Relaxed structures: 4H SiC(0001)B on F-43m GaN(111)A

4 cells of SiC(0001)B on 4 of GaN(111)A, with [2-1-10] along [10-1]; the film is strained by +3.4% and +3.4% in the plane and −0.7% along its normal. The learned potential PET-MAD placed the film on the substrate, for up to three pairs of terminations. DFT then relaxed up to 6 Å on each side of the interface, with the rest of the substrate held and the rest of the film rigid, and the same atoms of each slab alone.

The interface (40 C, 36 Ga, 36 N and 40 Si atoms), relaxed in r2SCAN+rVV10:
152
Lattice="6.359 0 0 -3.1795 5.5071 0 0 0 60.48" pbc="T T F"
N 1.621 2.769 6.607
N 4.746 2.767 6.609
N 3.185 5.475 6.609
Ga 1.376 1.044 7.221
Ga 4.993 1.042 7.223
Ga 0.004 3.416 7.222
Ga 3.185 3.671 7.152
N 1.61 0.908 9.153
N 4.754 0.907 9.153
N 0.002 3.691 9.153
N 3.182 3.671 9.173
Ga 0.002 1.836 9.822
Ga 3.182 1.857 9.792
Ga -1.606 4.579 9.791
Ga 1.61 4.579 9.792
N 0 1.836 11.743
N 3.179 1.836 11.743
N -1.59 4.589 11.743
N 1.59 4.589 11.743
Ga 0 0 12.393
Ga 3.179 0 12.393
Ga -1.59 2.754 12.393
Ga 1.59 2.754 12.393
N 0 0 14.34
N 3.179 0 14.34
N -1.59 2.754 14.34
N 1.59 2.754 14.34
Ga 1.59 0.918 14.989
Ga 4.769 0.918 14.989
Ga 0 3.671 14.989
Ga 3.179 3.671 14.989
N 1.59 0.918 16.936
N 4.769 0.918 16.936
N 0 3.671 16.936
N 3.179 3.671 16.936
Ga 0 1.836 17.585
Ga 3.179 1.836 17.585
Ga -1.59 4.589 17.585
Ga 1.59 4.589 17.585
N 0 1.836 19.532
N 3.179 1.836 19.532
N -1.59 4.589 19.532
N 1.59 4.589 19.532
Ga 0 0 20.181
Ga 3.179 0 20.181
Ga -1.59 2.754 20.181
Ga 1.59 2.754 20.181
N 0 0 22.128
N 3.179 0 22.128
N -1.59 2.754 22.128
N 1.59 2.754 22.128
Ga 1.59 0.918 22.777
Ga 4.769 0.918 22.777
Ga 0 3.671 22.777
Ga 3.179 3.671 22.777
N 1.589 0.919 24.725
N 4.768 0.918 24.734
N 0 3.671 24.725
N 3.177 3.671 24.725
Ga 0 1.836 25.362
Ga 3.177 1.837 25.363
Ga -1.591 4.589 25.359
Ga 1.589 4.587 25.363
N 0.001 1.837 27.318
N 3.174 1.837 27.318
N -1.592 4.589 27.294
N 1.588 4.585 27.318
Ga 1.588 2.753 27.92
Ga -1.592 2.763 27.973
Ga -3.174 5.502 27.973
Ga -0.01 5.502 27.974
C -1.593 2.761 30.003
N 1.587 2.754 30.025
C -3.175 5.503 30.003
C -0.009 5.503 30.003
Si -0.024 1.824 30.573
Si 3.197 1.823 30.574
Si -1.592 4.589 30.58
Si 1.587 4.613 30.573
C 0.01 1.842 32.463
C 3.165 1.843 32.464
C -1.592 4.589 32.483
C 1.587 4.576 32.463
Si 1.587 0.913 33.083
Si 4.767 0.918 33.066
Si -0.006 3.673 33.083
Si 3.181 3.674 33.083
C 1.587 0.918 34.984
C 4.767 0.917 34.971
C -0.002 3.67 34.983
C 3.176 3.67 34.983
Si -0.003 1.835 35.581
Si 3.177 1.835 35.581
Si -1.592 4.589 35.581
Si 1.587 4.589 35.581
C -0.003 1.836 37.471
C 3.176 1.836 37.471
C -1.593 4.589 37.471
C 1.587 4.589 37.471
Si 3.176 0 38.082
Si 6.356 0 38.082
Si 1.586 2.754 38.082
Si 4.766 2.754 38.082
C 3.176 0.001 39.978
C 6.356 0.001 39.978
C 1.586 2.754 39.978
C 4.766 2.754 39.978
Si -0.003 1.836 40.577
Si 3.176 1.836 40.577
Si -1.593 4.59 40.577
Si 1.587 4.59 40.577
C -0.002 1.835 42.468
C 3.177 1.835 42.468
C -1.592 4.589 42.468
C 1.587 4.589 42.468
Si 1.588 0.917 43.077
Si 4.767 0.917 43.077
Si -0.002 3.671 43.077
Si 3.177 3.671 43.077
C 1.588 0.917 44.973
C 4.767 0.917 44.973
C -0.002 3.671 44.973
C 3.178 3.671 44.973
Si -0.003 1.835 45.573
Si 3.177 1.835 45.573
Si -1.592 4.589 45.573
Si 1.587 4.589 45.573
C -0.003 1.836 47.464
C 3.176 1.836 47.464
C -1.593 4.589 47.464
C 1.587 4.589 47.464
Si 3.176 0 48.074
Si 6.356 0 48.074
Si 1.586 2.754 48.074
Si 4.766 2.754 48.074
C 0.013 0.011 49.974
C 3.159 0.01 49.974
C 1.586 2.734 49.973
C 4.765 2.754 50.021
Si 1.587 4.589 50.428
Si 0.002 1.833 50.597
Si 3.17 1.833 50.595
Si -1.593 4.597 50.596
C 1.586 4.591 52.212
C 0.012 1.827 52.583
C 3.161 1.829 52.58
C -1.593 4.607 52.58
Si 4.765 0.836 53.028
Si 0.069 3.716 53.026
Si 3.105 3.716 53.024
Si 1.587 0.918 53.235
C 1.589 4.589 53.898

The strained slab of 4H SiC(0001)B alone (40 C and 40 Si atoms), relaxed in r2SCAN+rVV10:
80
Lattice="6.359 0 0 -3.1795 5.5071 0 0 0 38.4" pbc="T T F"
C -1.592 2.799 7.263
C -3.143 5.485 7.263
C -0.041 5.485 7.263
Si -0.278 1.677 7.771
Si 3.452 1.677 7.769
Si -1.593 4.59 7.786
Si 1.588 4.908 7.771
C 0.024 1.851 9.659
C 3.15 1.851 9.658
C -1.592 4.589 9.709
C 1.587 4.559 9.658
Si 1.587 0.906 10.268
Si 4.766 0.918 10.256
Si -0.013 3.678 10.268
Si 3.188 3.678 10.267
C 1.587 0.923 12.178
C 4.767 0.918 12.165
C 0.001 3.669 12.178
C 3.173 3.669 12.178
Si -0.002 1.836 12.767
Si 3.177 1.836 12.767
Si -1.592 4.589 12.767
Si 1.587 4.589 12.767
C -0.003 1.837 14.658
C 3.177 1.837 14.658
C -1.593 4.59 14.658
C 1.587 4.59 14.658
Si 3.176 0.001 15.268
Si 6.356 0.001 15.268
Si 1.587 2.755 15.268
Si 4.766 2.755 15.268
C 3.176 0.002 17.165
C 6.356 0.002 17.165
C 1.587 2.755 17.165
C 4.766 2.755 17.165
Si -0.003 1.837 17.764
Si 3.177 1.837 17.764
Si -1.593 4.591 17.764
Si 1.587 4.591 17.764
C -0.002 1.836 19.654
C 3.177 1.836 19.654
C -1.592 4.59 19.654
C 1.588 4.59 19.654
Si 1.588 0.918 20.264
Si 4.767 0.918 20.264
Si -0.002 3.672 20.264
Si 3.178 3.672 20.264
C 1.588 0.918 22.16
C 4.768 0.918 22.16
C -0.002 3.671 22.16
C 3.178 3.671 22.16
Si -0.002 1.836 22.76
Si 3.177 1.836 22.76
Si -1.592 4.589 22.76
Si 1.587 4.589 22.76
C -0.003 1.837 24.651
C 3.177 1.837 24.651
C -1.593 4.59 24.651
C 1.587 4.59 24.651
Si 3.176 0.001 25.261
Si 6.356 0.001 25.261
Si 1.587 2.755 25.261
Si 4.766 2.755 25.261
C 0.013 0.012 27.16
C 3.159 0.011 27.16
C 1.587 2.735 27.16
C 4.766 2.755 27.208
Si 1.587 4.59 27.615
Si 0.002 1.834 27.784
Si 3.17 1.834 27.782
Si -1.593 4.598 27.783
C 1.586 4.592 29.399
C 0.012 1.828 29.77
C 3.162 1.829 29.766
C -1.593 4.608 29.767
Si 4.766 0.837 30.215
Si 0.07 3.717 30.213
Si 3.105 3.716 30.211
Si 1.588 0.919 30.422
C 1.589 4.59 31.084

The interface (40 C, 36 Ga, 36 N and 40 Si atoms), relaxed in r2SCAN+rVV10:
152
Lattice="6.359 0 0 -3.1795 5.5071 0 0 0 61.44" pbc="T T F"
Ga -1.561 2.764 6.748
N -1.587 2.752 8.677
N 0.002 0 8.799
N 3.179 0 8.799
N 1.591 2.751 8.8
Ga 1.591 0.917 9.205
Ga 4.771 0.885 9.265
Ga 0.03 3.687 9.268
Ga 3.155 3.686 9.264
N 1.592 0.918 11.271
N 4.771 0.925 11.272
N -0.004 3.667 11.273
N 3.188 3.667 11.271
Ga 0.008 1.832 11.872
Ga 3.177 1.832 11.871
Ga -1.588 4.595 11.871
Ga 1.592 4.589 11.871
N 0 1.836 13.839
N 3.179 1.836 13.839
N -1.59 4.589 13.839
N 1.59 4.589 13.839
Ga 0 0 14.489
Ga 3.179 0 14.489
Ga -1.59 2.754 14.489
Ga 1.59 2.754 14.489
N 0 0 16.436
N 3.179 0 16.436
N -1.59 2.754 16.436
N 1.59 2.754 16.436
Ga 1.59 0.918 17.085
Ga 4.769 0.918 17.085
Ga 0 3.671 17.085
Ga 3.179 3.671 17.085
N 1.59 0.918 19.032
N 4.769 0.918 19.032
N 0 3.671 19.032
N 3.179 3.671 19.032
Ga 0 1.836 19.681
Ga 3.179 1.836 19.681
Ga -1.59 4.589 19.681
Ga 1.59 4.589 19.681
N 0 1.836 21.628
N 3.179 1.836 21.628
N -1.59 4.589 21.628
N 1.59 4.589 21.628
Ga 0 0 22.277
Ga 3.179 0 22.277
Ga -1.59 2.754 22.277
Ga 1.59 2.754 22.277
N 0 0 24.224
N 3.179 0 24.224
N -1.59 2.754 24.224
N 1.59 2.754 24.224
Ga 1.59 0.918 24.873
Ga 4.769 0.918 24.873
Ga 0 3.671 24.873
Ga 3.179 3.671 24.873
N 1.588 0.917 26.811
N 4.768 0.917 26.811
N 3.178 3.671 26.811
N -0.001 3.671 26.871
Ga 3.178 1.835 27.446
Ga -0.002 1.815 27.463
Ga -1.609 4.599 27.463
Ga 1.606 4.599 27.463
N -0.003 1.701 29.427
N 3.177 1.835 29.364
N -1.708 4.656 29.427
N 1.703 4.655 29.427
Ga 3.177 0.029 30.099
Ga 1.613 2.737 30.099
Ga 4.74 2.738 30.098
Si 3.177 5.506 30.053
C 3.176 5.506 31.947
C 1.585 2.753 32.073
C 4.768 2.754 32.072
C -0.003 5.504 32.073
Si 1.591 0.919 32.631
Si 4.761 0.92 32.631
Si -0.004 3.67 32.65
Si 3.177 3.664 32.631
C 1.578 0.912 34.536
C 4.774 0.911 34.536
C -0.003 3.67 34.549
C 3.176 3.68 34.536
Si 1.584 2.754 35.135
Si 4.768 2.754 35.135
Si -0.003 5.503 35.135
Si 3.176 5.506 35.142
C 1.586 2.752 37.032
C 4.766 2.752 37.032
C -0.004 5.506 37.032
C 3.176 5.506 37.032
Si -0.004 1.834 37.642
Si 3.176 1.834 37.642
Si -1.594 4.588 37.642
Si 1.586 4.588 37.642
C -0.004 1.834 39.539
C 3.175 1.834 39.539
C -1.594 4.588 39.539
C 1.586 4.588 39.539
Si 1.586 2.752 40.138
Si 4.765 2.752 40.138
Si -0.004 5.506 40.138
Si 3.175 5.506 40.138
C 1.587 2.753 42.028
C 4.767 2.753 42.028
C -0.003 5.506 42.028
C 3.177 5.506 42.028
Si 1.587 0.917 42.638
Si 4.767 0.917 42.638
Si -0.003 3.671 42.638
Si 3.177 3.671 42.638
C 1.587 0.917 44.534
C 4.767 0.917 44.534
C -0.002 3.671 44.534
C 3.177 3.671 44.534
Si 1.587 2.752 45.134
Si 4.766 2.752 45.134
Si -0.003 5.506 45.134
Si 3.177 5.506 45.134
C 1.586 2.752 47.025
C 4.766 2.752 47.025
C -0.004 5.506 47.025
C 3.176 5.506 47.025
Si -0.004 1.834 47.635
Si 3.176 1.834 47.635
Si -1.594 4.588 47.635
Si 1.586 4.588 47.635
C -0.004 1.834 49.532
C 3.175 1.834 49.532
C -1.594 4.588 49.532
C 1.586 4.588 49.532
Si 1.586 2.752 50.131
Si 4.765 2.752 50.131
Si -0.004 5.506 50.131
Si 3.175 5.506 50.131
C 1.589 2.755 52.033
C 4.764 2.754 52.033
C -0.003 5.506 52.018
C 3.176 5.501 52.033
Si 3.176 3.671 52.549
Si 1.619 0.899 52.665
Si 4.736 0.899 52.663
Si -0.003 3.708 52.665
C 1.52 0.957 54.514
C 4.83 0.958 54.511
C -0.005 3.602 54.515
C 3.175 3.672 54.534
Si -0.005 0.069 54.711
Si -1.535 2.722 54.711
Si 1.525 2.72 54.71

The strained slab of 4H SiC(0001)B alone (40 C and 40 Si atoms), relaxed in r2SCAN+rVV10:
80
Lattice="6.359 0 0 -3.1795 5.5071 0 0 0 38.4" pbc="T T F"
Si 1.585 4.588 7.418
C 1.586 2.878 8.289
C 0.105 5.443 8.288
C 3.066 5.443 8.289
C 4.765 2.752 8.412
Si 1.585 0.916 8.654
Si 4.765 1.034 8.972
Si -0.106 3.611 8.971
Si 3.277 3.611 8.972
C 1.585 0.917 10.673
C 4.764 0.907 10.849
C 0.004 3.675 10.848
C 3.168 3.675 10.849
Si 3.172 0 11.387
Si 6.358 0.001 11.387
Si 1.586 2.749 11.387
Si 4.766 2.752 11.414
C 1.587 2.752 13.29
C 4.766 2.752 13.29
C -0.003 5.506 13.29
C 3.176 5.506 13.29
Si -0.003 1.834 13.9
Si 3.176 1.834 13.9
Si -1.593 4.588 13.9
Si 1.586 4.588 13.9
C -0.004 1.834 15.797
C 3.176 1.834 15.797
C -1.594 4.588 15.797
C 1.586 4.588 15.797
Si 1.586 2.752 16.396
Si 4.766 2.752 16.396
Si -0.004 5.506 16.396
Si 3.176 5.506 16.396
C 1.587 2.752 18.286
C 4.767 2.752 18.286
C -0.002 5.506 18.286
C 3.177 5.506 18.286
Si 1.588 0.917 18.896
Si 4.767 0.917 18.896
Si -0.002 3.67 18.896
Si 3.178 3.67 18.896
C 1.588 0.917 20.792
C 4.768 0.917 20.792
C -0.002 3.67 20.792
C 3.178 3.67 20.792
Si 1.587 2.752 21.392
Si 4.767 2.752 21.392
Si -0.002 5.506 21.392
Si 3.177 5.506 21.392
C 1.587 2.752 23.283
C 4.766 2.752 23.283
C -0.003 5.506 23.283
C 3.176 5.506 23.283
Si -0.003 1.834 23.893
Si 3.176 1.834 23.893
Si -1.593 4.588 23.893
Si 1.586 4.588 23.893
C -0.004 1.834 25.789
C 3.176 1.834 25.789
C -1.594 4.588 25.789
C 1.586 4.588 25.789
Si 1.586 2.752 26.389
Si 4.766 2.752 26.389
Si -0.004 5.506 26.389
Si 3.176 5.506 26.389
C 1.589 2.755 28.291
C 4.764 2.754 28.291
C -0.002 5.506 28.276
C 3.177 5.501 28.291
Si 3.177 3.67 28.807
Si 1.619 0.899 28.922
Si 4.737 0.899 28.921
Si -0.002 3.708 28.923
C 1.521 0.957 30.771
C 4.83 0.958 30.769
C -0.004 3.602 30.773
C 3.175 3.672 30.792
Si -0.005 0.069 30.969
Si -1.535 2.722 30.969
Si 1.525 2.72 30.968

The interface (40 C, 36 Ga, 36 N and 40 Si atoms), relaxed in r2SCAN+rVV10:
152
Lattice="6.359 0 0 -3.1795 5.5071 0 0 0 61.44" pbc="T T F"
Ga -1.561 2.764 6.705
N -1.587 2.752 8.633
N 0.002 0 8.756
N 3.179 0 8.756
N 1.591 2.751 8.757
Ga 1.591 0.917 9.162
Ga 4.771 0.885 9.221
Ga 0.03 3.687 9.224
Ga 3.155 3.686 9.221
N 1.592 0.918 11.228
N 4.771 0.925 11.228
N -0.004 3.667 11.23
N 3.188 3.667 11.228
Ga 0.008 1.832 11.828
Ga 3.177 1.832 11.828
Ga -1.588 4.595 11.828
Ga 1.592 4.589 11.828
N 0 1.836 13.796
N 3.179 1.836 13.796
N -1.59 4.589 13.796
N 1.59 4.589 13.796
Ga 0 0 14.445
Ga 3.179 0 14.445
Ga -1.59 2.754 14.445
Ga 1.59 2.754 14.445
N 0 0 16.392
N 3.179 0 16.392
N -1.59 2.754 16.392
N 1.59 2.754 16.392
Ga 1.59 0.918 17.041
Ga 4.769 0.918 17.041
Ga 0 3.671 17.041
Ga 3.179 3.671 17.041
N 1.59 0.918 18.988
N 4.769 0.918 18.988
N 0 3.671 18.988
N 3.179 3.671 18.988
Ga 0 1.836 19.637
Ga 3.179 1.836 19.637
Ga -1.59 4.589 19.637
Ga 1.59 4.589 19.637
N 0 1.836 21.584
N 3.179 1.836 21.584
N -1.59 4.589 21.584
N 1.59 4.589 21.584
Ga 0 0 22.233
Ga 3.179 0 22.233
Ga -1.59 2.754 22.233
Ga 1.59 2.754 22.233
N 0 0 24.181
N 3.179 0 24.181
N -1.59 2.754 24.181
N 1.59 2.754 24.181
Ga 1.59 0.918 24.83
Ga 4.769 0.918 24.83
Ga 0 3.671 24.83
Ga 3.179 3.671 24.83
N 1.588 0.917 26.768
N 4.769 0.917 26.768
N -0.001 3.671 26.826
N 3.179 3.672 26.768
Ga -0.001 1.815 27.42
Ga 3.178 1.835 27.401
Ga -1.608 4.599 27.42
Ga 1.606 4.599 27.42
N 3.178 1.835 29.317
N -0.002 1.702 29.382
N -1.707 4.656 29.383
N 1.704 4.656 29.382
Si 6.357 0 30.013
Ga 3.178 0.034 30.063
Ga 1.618 2.736 30.063
Ga 4.738 2.736 30.063
C 3.178 5.506 31.913
C 3.178 0.001 32.04
C 1.588 2.752 32.04
C 4.766 2.753 32.04
Si -0.002 1.841 32.589
Si 3.178 1.835 32.619
Si -1.586 4.586 32.59
Si 1.583 4.586 32.59
C -0.002 1.824 34.487
C 3.177 1.835 34.508
C -1.601 4.594 34.488
C 1.598 4.595 34.488
Si 1.587 0.917 35.105
Si 4.768 0.917 35.105
Si -0.001 3.671 35.092
Si 3.178 3.672 35.105
C 1.588 0.918 37.004
C 4.768 0.918 37.004
C -0.002 3.671 37.004
C 3.178 3.671 37.004
Si -0.002 1.836 37.603
Si 3.177 1.836 37.603
Si -1.592 4.589 37.603
Si 1.587 4.589 37.603
C -0.003 1.837 39.494
C 3.177 1.837 39.494
C -1.593 4.59 39.494
C 1.587 4.59 39.494
Si 3.176 0.001 40.105
Si 6.356 0.001 40.105
Si 1.586 2.754 40.105
Si 4.766 2.754 40.105
C 3.176 0.001 42.001
C 6.356 0.001 42.001
C 1.587 2.755 42.001
C 4.766 2.755 42.001
Si -0.003 1.837 42.6
Si 3.177 1.837 42.6
Si -1.593 4.59 42.6
Si 1.587 4.59 42.6
C -0.002 1.836 44.49
C 3.177 1.836 44.49
C -1.592 4.589 44.49
C 1.588 4.589 44.49
Si 1.588 0.918 45.1
Si 4.767 0.918 45.1
Si -0.002 3.671 45.1
Si 3.178 3.671 45.1
C 1.588 0.918 46.996
C 4.768 0.918 46.996
C -0.002 3.671 46.996
C 3.178 3.671 46.996
Si -0.002 1.836 47.596
Si 3.177 1.836 47.596
Si -1.592 4.589 47.596
Si 1.587 4.589 47.596
C -0.003 1.837 49.487
C 3.177 1.837 49.487
C -1.593 4.59 49.487
C 1.587 4.59 49.487
Si 3.176 0.001 50.097
Si 6.356 0.001 50.097
Si 1.586 2.754 50.097
Si 4.766 2.754 50.097
C 6.355 0.001 51.975
C 1.583 2.754 52.008
C 4.767 2.756 52.008
C -0.004 5.505 52.008
Si 3.175 1.836 52.525
Si -0.005 1.84 52.617
Si -1.589 4.588 52.617
Si 1.582 4.587 52.615
C -0.003 1.744 54.498
C 3.176 1.832 54.534
C -1.664 4.629 54.501
C 1.663 4.631 54.497
Si 1.538 0.886 54.754
Si 4.814 0.888 54.755
Si 3.179 3.726 54.755

The strained slab of 4H SiC(0001)B alone (40 C and 40 Si atoms), relaxed in r2SCAN+rVV10:
80
Lattice="6.359 0 0 -3.1795 5.5071 0 0 0 38.4" pbc="T T F"
Si 3.178 3.671 7.385
C 1.695 2.815 8.25
C 4.66 2.815 8.25
C 3.178 5.383 8.251
C -0.002 5.506 8.363
Si -0.002 1.835 8.611
Si 3.177 1.717 8.925
Si -1.489 4.648 8.925
Si 1.486 4.647 8.925
C -0.002 1.835 10.629
C 3.178 1.846 10.797
C -1.601 4.583 10.797
C 1.597 4.584 10.798
Si 1.58 0.922 11.357
Si 4.775 0.922 11.357
Si -0.002 3.662 11.356
Si 3.178 3.671 11.384
C 1.589 0.918 13.266
C 4.768 0.918 13.266
C -0.001 3.671 13.266
C 3.178 3.671 13.266
Si -0.002 1.836 13.866
Si 3.178 1.836 13.866
Si -1.592 4.589 13.866
Si 1.588 4.589 13.866
C -0.002 1.836 15.756
C 3.177 1.836 15.756
C -1.592 4.59 15.756
C 1.587 4.59 15.756
Si 3.177 0.001 16.367
Si 6.356 0.001 16.367
Si 1.587 2.754 16.367
Si 4.766 2.754 16.367
C 3.177 0.001 18.263
C 6.356 0.001 18.263
C 1.587 2.755 18.263
C 4.766 2.755 18.263
Si -0.002 1.837 18.862
Si 3.177 1.837 18.862
Si -1.592 4.59 18.862
Si 1.587 4.59 18.862
C -0.002 1.836 20.753
C 3.178 1.836 20.753
C -1.592 4.589 20.753
C 1.588 4.589 20.753
Si 1.588 0.918 21.363
Si 4.768 0.918 21.363
Si -0.001 3.671 21.363
Si 3.178 3.671 21.363
C 1.589 0.918 23.259
C 4.768 0.918 23.259
C -0.001 3.671 23.259
C 3.178 3.671 23.259
Si -0.002 1.836 23.858
Si 3.178 1.836 23.858
Si -1.592 4.589 23.858
Si 1.588 4.589 23.858
C -0.002 1.836 25.749
C 3.177 1.836 25.749
C -1.592 4.59 25.749
C 1.587 4.59 25.749
Si 3.177 0.001 26.36
Si 6.356 0.001 26.36
Si 1.587 2.754 26.36
Si 4.766 2.754 26.36
C 6.356 0.001 28.237
C -1.592 2.756 28.271
C 1.583 2.754 28.27
C -0.003 5.505 28.271
Si 3.176 1.835 28.787
Si -0.005 1.84 28.879
Si -1.588 4.588 28.88
Si 1.583 4.587 28.878
C -0.003 1.744 30.76
C 3.176 1.832 30.797
C -1.664 4.629 30.763
C 1.664 4.631 30.759
Si 1.539 0.886 31.017
Si 4.814 0.888 31.017
Si 3.179 3.726 31.017
